Relaxed crystal structures

Ni5Cu2Sb (I4/mmm), relaxed in r2SCAN:
{"group": "I4/mmm", "cell": {"a": 3.718, "c": 13.535}, "sites": [["Ni", "2a", 0, 0, 0], ["Ni", "8g", 0, 0.5, 0.1307], ["Cu", "4e", 0, 0, 0.2484], ["Sb", "2b", 0, 0, 0.5]]}

Cu3SbS4 (I-42m), relaxed in r2SCAN0:
{"group": "I-42m", "cell": {"a": 5.374, "c": 10.741}, "sites": [["Cu", "2a", 0, 0, 0], ["Cu", "4d", 0, 0.5, 0.25], ["Sb", "2b", 0, 0, 0.5], ["S", "8i", 0.2467, 0.2467, 0.1284]]}

Er2CuSb4 (P-4m2), relaxed in r2SCAN:
{"group": "P-4m2", "cell": {"a": 4.298, "c": 9.369}, "sites": [["Er", "2g", 0, 0.5, 0.2367], ["Cu", "1a", 0, 0, 0], ["Sb", "1c", 0.5, 0.5, 0.5], ["Sb", "1d", 0, 0, 0.5], ["Sb", "2g", 0, 0.5, 0.857]]}
